Relaxed structures: amorphous As8Se57Te35

A learned potential made each cell by melting and quenching, and DFT then relaxed it at 0 K.

A cell of the glass, with its volume free (As8Se57Te35), relaxed in r2SCAN+rVV10:
100
Lattice="14.7624 0 0 0 14.7624 0 0 0 14.7624" pbc="T T T"
Te 3.205 7.663 0.042
Se 2.661 13.283 0.041
Se 8.914 14.477 0.198
Te 11.472 5.026 0.598
Se 14.053 12.629 0.596
Se 10.246 8.987 0.716
Te 5.588 4.136 0.86
As 1.976 2.856 1.082
Te 8.338 12.136 1.311
Te 0.497 5.142 1.574
Se 3.958 9.907 1.869
Se 5.523 1.551 1.984
Te 9.755 1.231 2.086
Se 13.045 4.095 2.36
Se 7.486 9.4 2.415
Se 13.742 8.337 2.478
Te 12.356 0.67 2.616
Te 10.806 7.37 2.614
Se 1.887 10.564 2.735
Se 6.599 13.161 2.822
Se 1.751 1.609 3.074
Se 3.503 5.704 3.09
Te 12.957 11.106 3.06
Se 8.272 6.74 3.26
Se 8.41 4.325 3.351
Te 4.193 2.196 3.973
Te 5.68 9.585 4.105
Se 12.455 13.508 4.445
Te 1.317 5.324 4.512
Se 5.22 6.281 4.527
Te 0.328 13.263 4.463
As 14.199 8.253 4.815
Se 1.632 9.438 4.79
Se 9.247 11.451 4.831
As 7.727 13.266 5.06
Se 9.468 0.269 5.322
Te 6.479 4.084 5.341
Se 12.631 10.017 5.418
Se 4.539 13.927 5.531
Se 11.228 5.804 5.639
Se 14.053 2.092 5.796
Te 10.169 3.469 5.771
Se 2.862 12.405 5.771
Se 0.869 0.417 6.208
Te 9.313 7.432 6.31
Te 7.506 10.196 6.308
Te 2.855 5.831 6.914
Se 6.575 1.481 7.206
Se 4.352 3.799 7.21
Se 5.159 8.674 7.491
Se 4.748 0.19 7.68
As 12.814 1.236 7.717
Te 8.983 14.319 7.733
Se 0.724 4.571 7.81
Se 10.766 12.385 7.923
Se 11.129 2.893 8.137
Te 4.597 10.966 8.245
Se 14.259 12.714 8.451
Se 10.061 8.132 8.733
Se 7.198 5.759 8.78
Te 13.462 10.303 8.829
Se 2.262 10.224 9.107
Te 12.821 6.788 9.278
Se 13.976 2.367 9.533
Te 1.457 1.103 9.558
Se 0.443 5.781 9.811
Te 1.7 12.627 9.847
Te 3.404 3.08 10.17
As 9.014 6.526 10.235
Se 10.497 12.516 10.259
Te 4.266 7.606 10.439
Se 6.199 10.842 10.371
Te 11.548 0.047 10.821
Se 6.581 2.331 10.822
Te 5.823 5.22 10.859
Te 6.926 13.193 10.936
Se 13.501 10.497 11.417
Se 8.693 1.45 11.675
Se 12.056 6.594 11.683
Se 8.178 8.327 11.678
Te 10.683 4.391 11.856
Se 0.641 8.336 11.93
Se 4.776 14.086 12.026
Se 13.577 14.163 12.177
Te 2.525 6.504 12.28
Se 3.57 10.707 12.568
Se 3.095 2.967 12.73
Te 0.425 3.386 12.76
Se 11.717 9.986 12.901
As 6.862 1.777 13.211
Se 10.651 12.016 13.44
Se 12.221 3.144 13.5
Te 1.23 11.641 13.456
As 4.717 12.426 13.809
Se 5.513 6.489 14.126
Te 8.024 7.749 14.14
As 12.302 13.727 14.198
Se 7.747 3.696 14.335
Te 0.391 8.912 14.418
Se 0.331 1.642 14.617

A cell of the glass, with its volume free (As8Se57Te35), relaxed in r2SCAN+rVV10:
100
Lattice="14.7682 0 0 0 14.7682 0 0 0 14.7682" pbc="T T T"
Se 0.716 14.311 0
Te 12.452 9.505 0.823
Se 1.89 1.378 0.902
Te 0.282 4.222 0.856
Se 13.79 6.444 0.976
Se 9.948 2.165 1.258
Te 5.062 2.555 1.331
Se 9.765 5.774 1.259
Te 8.877 9.887 1.486
Se 5.669 0.072 1.636
Se 11.313 4.057 1.632
Se 7.407 7.915 1.613
As 2.568 7.779 1.904
Se 14.218 11.168 1.908
Se 3.867 9.81 2.005
Se 7.009 11.729 1.968
Se 4.355 6.09 2.054
Se 6.979 3.897 2.678
Te 12.542 14.052 2.707
Se 11.074 8.898 2.847
Se 10.36 12.739 2.988
Se 8.525 2.251 3.157
Te 0.919 1.294 3.365
Se 1.136 5.12 3.486
Se 4.703 14.037 3.59
Te 2.054 13.424 3.69
Te 0.137 9.667 3.888
Te 8.513 6.488 4.046
Se 11.979 1.316 4.175
Se 12.475 6.381 4.298
Te 2.821 10.4 4.31
Te 3.164 2.927 4.399
Te 4.295 5.994 4.62
Se 13.953 4.544 4.684
Te 10.577 11.212 5.016
Se 6.396 7.331 5.248
Te 6.422 10.783 5.185
Te 14.112 12.868 5.181
Se 5.195 1.672 5.529
Te 7.196 13.378 5.735
Te 13.694 0.741 6.068
Se 9.366 5.08 6.076
Se 12.228 7.6 6.305
Te 2.937 14.102 6.789
Te 9.612 12.891 6.98
Se 8.941 8.771 7.064
Se 5.249 3.415 7.178
Te 1.577 5.779 7.167
Se 5.383 9.792 7.305
Se 0.895 12.527 7.351
As 10.245 6.736 7.554
Se 9.499 1.664 7.947
Te 0.436 9.478 7.92
Se 11.462 2.962 8.011
Se 1.066 2.322 8.411
As 7.037 8.491 8.517
Te 3.77 6.343 8.698
Se 0.072 4.528 8.793
Se 6.048 2.293 9.066
As 8.199 3.356 9.089
Te 12.128 9.435 9.112
Se 5.84 13.052 9.149
As 2.681 10.164 9.234
Se 3.847 14.31 9.231
Te 14.285 7.9 10.043
Se 7.486 10.233 10.238
Se 2.896 8.047 10.411
Se 13.447 14.662 10.427
Te 1.043 0.991 10.546
Te 12.299 3.016 10.451
Se 5.41 11.232 10.691
Se 10.279 12.67 10.728
Se 11.352 5.395 10.784
Se 10.317 8.868 10.858
Te 1.276 11.32 11.105
Se 8.72 2.663 11.341
Se 5.256 4.754 11.705
Te 8.193 13.849 11.746
Se 1.508 5.027 12.024
Te 3.563 2.911 12.111
Te 9.05 5.044 12.134
Te 3.088 13.092 12.231
As 10.422 10.843 12.279
Se 12.835 10.98 12.313
As 12.09 0.031 12.473
Se 5.422 0.974 12.641
Te 6.615 7.975 12.568
Se 14.483 3.293 13.055
Te 12.727 5.948 13.328
Se 6.204 5.713 13.736
Se 5.128 9.712 13.7
Se 12.841 12.815 13.777
Te 10.474 7.388 14.009
Se 6.717 2.254 14.092
Se 12.958 1.498 14.161
As 2.532 5.319 14.151
Te 7.009 11.777 14.17
Se 8.883 13.867 14.165
Se 2.156 7.655 14.303
Se 2.403 12.624 14.628

A cell of the glass, with its volume free (As8Se57Te35), relaxed in r2SCAN+rVV10:
100
Lattice="14.7744 0 0 0 14.7744 0 0 0 14.7744" pbc="T T T"
Se 2.988 6.802 0.031
Te 9.224 1.6 0.105
Se 10.183 12.653 0.238
Se 6.76 8.027 0.29
Se 2.823 11.715 0.32
Se 13.078 10.112 0.669
Te 4.392 3.868 0.761
Te 11.015 8.374 0.9
Se 5.411 1.466 0.984
Te 8.215 4.422 0.96
Se 0.696 12.393 1.088
Se 6.503 11.581 1.84
Se 3.449 10.082 1.885
Se 11.267 1.207 2.05
Se 5.645 7.447 2.221
Te 0.464 7.232 2.253
Te 10.614 4.813 2.374
Se 0.337 1.115 2.551
Te 0.761 4.516 2.565
Te 7.884 13.651 2.633
Se 4.243 0.544 2.771
Te 1.293 13.573 3.277
Te 7.052 5.454 3.355
Te 12.676 7.61 3.382
As 4.637 11.618 3.377
Se 11.006 12.99 3.478
Se 4.995 4.096 3.695
Se 10.592 10.673 3.679
Se 9.975 1.237 3.969
Te 13.254 10.372 4.29
Se 9.58 3.585 4.521
Se 13.087 13.174 4.51
Te 6.131 1.298 4.576
Se 1.265 10.473 4.596
Te 13.997 1.698 4.814
Se 5.248 9.792 4.844
Se 6.887 13.559 4.968
Te 8.304 8.872 5.491
Se 0.884 3.529 5.566
Te 13.512 5.037 6.304
Se 4.254 1.769 6.353
Se 10.711 8.377 6.487
Te 1.801 13.772 6.772
Se 7.964 1.769 6.862
Te 6.908 6.988 6.854
Te 0.104 7.354 6.903
Te 0.824 11.27 6.973
Te 10.617 5.958 7.138
Se 4.398 13.248 7.103
Te 4.73 10.79 7.258
Se 12.164 2.175 7.391
Se 3.69 5.407 7.436
Se 11.005 0.11 7.484
Te 5.62 3.614 7.534
As 13.008 13.655 7.798
Se 7.549 14.481 7.945
Se 12.161 11.455 8.201
Se 8.159 11.319 8.426
Te 1.591 1.946 8.701
Se 5.896 8.201 8.909
Se 0.832 4.27 9.608
Se 2.904 5.442 9.628
Te 0.046 7.383 9.7
Te 10.826 6.338 9.924
As 7.831 9.34 9.882
Te 10.164 11.935 9.857
Te 12.405 2.999 10.004
Se 12.422 8.287 10.036
Te 2.423 10.454 10.161
Se 3.533 1.559 10.29
Se 13.46 13.6 10.28
Te 7.083 0.568 10.351
Se 9.552 1.57 10.371
Se 7.694 4.833 10.41
Se 3.16 12.84 10.671
Te 14.311 1.098 11.15
Se 6.305 10.321 11.474
As 9.025 3.409 11.879
Se 8.087 6.643 11.89
Se 14.544 10.588 11.984
Te 7.678 12.669 11.973
Se 3.028 9.01 12.181
Se 12.838 4.376 12.375
As 2.511 2.064 12.465
Se 1.705 13.516 12.464
Se 4.272 3.609 12.902
Se 7.282 2.282 13.034
Se 14.544 7.209 12.977
Te 10.086 14.311 13.04
Te 5.733 6.705 13.081
Se 10.102 9.088 13.074
As 1.651 5.694 13.227
Se 12.861 11.374 13.54
As 1.015 9.214 13.565
Se 3.237 0.078 13.666
Se 13.46 0.875 13.666
Te 8.557 10.805 14.016
As 13.17 3.157 14.347
Se 0.8 3.784 14.749
Se 11.493 6.136 14.718

A cell of the glass, with its volume free (As8Se57Te35), relaxed in r2SCAN+rVV10:
100
Lattice="14.7369 0 0 0 14.7369 0 0 0 14.7369" pbc="T T T"
Se 4.706 4.914 0.011
Te 1.029 7.496 0.344
Se 11.87 9.927 0.271
Se 8.565 4.406 0.733
As 5.195 10.719 0.69
Se 3.439 1.621 0.916
Te 10.921 1.689 1.394
Se 7.213 2.449 1.407
Te 6.803 7.172 1.529
Se 10.163 10.946 1.612
Se 3.27 11.785 1.556
Te 13.627 1.345 1.814
Te 3.174 5.236 2.103
Se 14.557 12.313 2.375
Se 5.331 8.969 2.548
Te 10.335 4.139 2.612
As 12.331 13.288 2.67
Se 13.706 5.942 2.871
Te 1.844 9.19 3.28
Te 6.789 11.888 3.305
Se 6.955 14.462 3.408
Te 9.908 7.935 3.57
Te 13.841 10.168 3.679
Se 5.065 5.631 3.791
Se 11.269 11.321 3.772
Se 2.073 1.402 4.06
Se 13.255 4.005 4.142
Te 9.757 14.728 4.163
Te 1.088 6.716 4.411
Te 5.101 3.018 4.542
Te 3.369 13.699 4.52
Se 12.522 14.708 4.588
Se 8.157 6.519 4.716
Se 7.603 3.193 5.114
Se 5.065 11.518 5.113
Te 12.005 7.881 5.386
Te 5.462 0.248 5.84
Se 6.83 8.149 5.931
Te 3.117 8.428 6.053
Se 9.23 13.081 6.072
Te 1.165 2.033 6.338
As 13.034 4.766 6.507
Se 0.916 13.221 6.591
Se 10.632 5.053 6.65
Se 2.363 4.141 6.995
As 5.832 6.199 7.125
Se 10.571 9.08 7.219
Te 10.291 2.57 7.295
Se 13.014 2.518 7.356
Se 1.173 9.432 7.427
Se 7.663 3.269 7.495
As 2.385 11.537 7.564
Se 11.539 11.109 7.691
Se 8.106 14.364 7.682
Te 6.748 10.609 7.854
As 4.474 3.317 7.992
Se 13.76 13.582 8.028
Se 4.214 0.966 8.204
Se 4.047 7.228 8.272
Se 12.985 6.731 9.031
Se 7.257 5.853 9.078
Se 5.783 12.586 9.231
Te 10.065 0.119 9.344
Te 0.644 6.346 9.599
Te 13.306 10.638 9.651
Te 14.721 0.506 9.759
Se 2.118 12.288 9.823
Te 8.074 9.456 9.977
Se 4.121 3.851 10.365
Se 6.458 7.572 10.566
Te 11.891 8.515 10.602
Se 4.204 11.525 10.633
Se 9.941 4.792 10.83
Te 6.503 3.125 10.927
Se 0.511 4.198 11.01
Se 12.441 1.914 11.074
Te 5.701 0.417 11.335
Se 8.819 0.671 11.412
Se 0.771 9.645 11.821
Se 14.513 13.82 11.854
Se 3.158 0.929 11.967
Se 11.023 11.949 12.101
Te 8.685 6.667 12.481
Te 10.504 3.129 12.646
Se 2.084 4.541 12.736
As 12.836 0.47 12.982
Te 13.911 8.074 13.07
Te 8.866 11.609 13.335
Se 4.041 9.606 13.566
Te 12.336 5.021 13.82
Se 12.694 11.776 13.897
Se 5.984 14.162 13.864
Se 14.356 1.948 14.13
Se 7.302 8.484 14.139
Te 1.789 10.746 14.096
Se 2.983 14.64 14.052
As 5.367 2.581 14.537
Se 10.451 6.574 14.5
Se 0.808 4.941 14.693
Te 8.355 14.014 14.671

A cell of the glass, with its volume free (As8Se57Te35), relaxed in r2SCAN+rVV10:
100
Lattice="14.814 0 0 0 14.814 0 0 0 14.814" pbc="T T T"
Se 11.795 7.63 0.113
Te 1.894 0.838 0.284
Se 5.912 3.803 0.436
Se 1.947 4.798 0.419
Te 5.389 13.474 0.563
Te 0.477 12.026 0.738
Se 13.464 6.191 1.011
Se 1.359 9.23 1.14
Se 14.5 14.529 1.087
Te 8.437 8.332 1.727
Se 7.075 12.038 1.996
Se 6.239 7.311 2.256
Se 5.783 2.382 2.452
Se 2.054 3.994 2.627
Te 3.729 14.666 2.56
Te 3.762 10.491 2.769
As 10.747 12.529 2.919
Se 14.055 11.142 2.958
Te 12.407 3.123 3.078
Se 10.198 4.181 3.054
Te 14.241 7.423 3.097
Se 2.334 12.559 3.297
Se 3.701 5.443 3.445
Se 10.944 10.158 3.552
Se 8.632 9.895 3.842
Se 12.969 13.008 3.802
Te 8.154 0.423 3.871
Se 5.79 11.635 3.946
Se 1.163 0.696 3.969
Se 7.029 5.78 3.993
Se 10.614 6.445 4.189
As 5.453 3.975 4.25
Se 12.751 6.194 4.867
Se 9.849 13.544 4.886
Se 6.18 14.676 5.247
As 2.474 2.012 5.408
Se 11.898 2.185 5.466
Te 2.077 6.864 5.986
Se 14.734 9.379 6.058
As 13.98 1.292 6.342
Se 0.65 3.23 6.418
Se 5.476 9.267 6.508
Se 8.033 2.906 6.609
Te 3.658 11.072 6.827
Se 12.501 9.703 6.885
Se 3.239 0.403 7.08
Se 6.28 1.574 7.198
Se 9.134 8.384 7.428
Te 3.946 5.545 7.497
Se 8.244 6.224 7.528
Se 1.527 13.604 7.456
Se 12.319 13.626 7.643
As 0.695 7.971 7.938
Te 9.947 1.824 8.132
Se 14.05 6.106 8.108
Se 8.481 13.905 8.209
Te 10.32 12.11 8.345
Se 11.011 4.166 8.493
Te 5.137 12.669 8.534
Te 5.2 7.798 8.575
Se 13.975 1.856 8.73
As 12.05 7.069 9.065
Te 7.962 10.024 9.12
Se 12.753 9.405 9.202
Se 12.319 0.279 9.517
Se 9.175 5.28 9.467
As 1.228 13.811 9.889
Se 14.613 11.864 10.096
Te 2.848 1.932 10.182
Te 2.733 9.405 10.462
Se 2.44 6.687 10.591
Te 7.018 2.958 10.717
Te 3.445 12.515 10.705
Te 8.752 14.741 10.821
Se 5.87 5.25 10.952
Se 9.534 9.187 11.011
Se 12.165 6.361 11.427
Te 14.391 4.399 11.544
Te 7.255 12.471 11.556
Te 5.033 1.238 11.71
Te 5.329 9.411 11.827
Te 13.019 13.067 11.889
Se 1.176 2.329 12.112
Te 10.362 3.089 12.261
Se 1.125 6.192 12.487
Se 1.341 9.961 12.536
Te 12.809 8.57 12.802
Se 8.21 9.349 12.931
Se 12.522 2.12 13.012
Te 6.189 6.032 13.377
Se 2.725 14.012 13.468
Te 8.935 6.367 13.755
Te 8.849 11.976 13.766
Te 9.118 0.164 13.915
Te 3.716 3.358 13.925
Se 11.634 14.728 14.011
As 2.66 8.607 14.067
Se 4.559 10.143 14.156
Te 12.855 11.398 14.154
Se 9.723 4.079 14.554

A cell of the glass, with its volume free (As8Se57Te35), relaxed in r2SCAN+rVV10:
100
Lattice="14.8001 0 0 0 14.8001 0 0 0 14.8001" pbc="T T T"
Se 6.611 0.122 0.489
Se 11.531 3.958 0.48
Te 3.179 11.876 0.467
Te 8.669 1.651 0.614
Se 2.03 2.974 0.615
Se 12.632 0.268 0.665
Te 1.888 5.475 0.897
Te 5.611 7.641 1.071
Te 1.723 14.138 1.085
Se 12.287 9.877 1.522
As 8.702 5.234 1.757
Se 1.802 8.599 1.888
Te 9.383 13.573 2.22
Se 11.06 5.461 2.284
Te 12.114 2.239 2.351
Se 14.619 13.068 2.442
Te 3.745 2.215 2.479
Se 14.649 5.524 2.521
Se 8.143 3.068 2.692
As 14.65 7.871 3.105
Te 4.292 4.866 3.163
Se 5.568 13.073 3.238
Se 8.688 8.374 3.295
Se 11.897 10.983 3.558
Se 9.55 11.383 3.578
Se 7.778 6.23 3.729
Te 0.146 2.161 3.824
Te 0.782 11.144 3.987
As 6.054 0.406 4.313
Te 5.978 9.688 4.372
Se 13.63 0.099 4.451
Se 4.638 7.581 4.782
Se 8.403 0.5 4.867
As 3.757 13.031 4.937
Se 1.201 8.137 5.132
Te 10.616 8.26 5.077
Se 5.598 3.896 5.225
Se 2.303 1.482 5.252
Se 3.986 10.786 5.733
Te 12.935 4.162 6.232
Se 14.686 11.895 6.25
Te 11.767 1.089 6.345
Se 11.059 13.312 6.258
Se 5.212 14.352 6.418
Se 9.346 6.492 6.484
Se 14.214 7.895 6.678
Te 8.528 13.442 6.713
Se 0.682 4.334 6.76
Se 4.069 4.678 6.826
Te 4.961 7.031 7.424
Te 1.097 0.829 7.52
Te 1.795 12.952 7.629
Se 6.165 10.253 7.662
Se 6.961 2.303 7.939
Se 9.074 3.336 8.033
Te 0.677 6.348 8.316
Se 11.903 4.6 8.536
Te 10.842 6.954 8.501
Se 12.197 1.323 8.881
Se 8.09 9.416 8.862
Se 12.9 10.356 8.861
Te 3.686 2.064 9.03
Se 9.356 11.386 8.977
Te 12.775 12.894 9.09
As 9.694 1.285 9.251
Se 4.865 11.176 9.431
Se 3.218 9.538 9.781
Se 5.981 2.967 10.015
Se 4.949 6.053 10.216
Se 6.846 14.017 10.263
Te 2.513 4.648 10.63
Te 14.677 3.205 10.86
Se 11.754 9.804 10.895
As 8.49 12.423 10.994
Se 10.527 13.782 11.058
Se 2.81 0.924 11.169
Se 9.461 2.42 11.341
Se 4.295 8.117 11.297
Se 3.391 13.464 11.319
As 13.898 8.897 11.479
Se 0.608 11.014 11.629
Te 14.013 13.119 11.679
Se 8.338 5.65 11.751
Se 1.579 6.708 12.054
Te 13.974 5.768 12.325
As 5.596 13.524 12.319
Te 7.3 9.204 12.499
Se 9.546 0.431 12.749
Te 10.38 6.362 13.013
Se 0.257 2.018 13.089
Te 12.497 1.437 13.238
Se 6.989 4.501 13.349
Se 5.267 0.82 13.458
Se 13.554 8.133 13.731
Te 9.705 9.047 13.798
Te 4.934 5.907 13.854
Se 5.811 9.816 14.471
Te 1.187 10.065 14.468
Te 12.452 11.712 14.479
Te 9.751 12.374 14.488
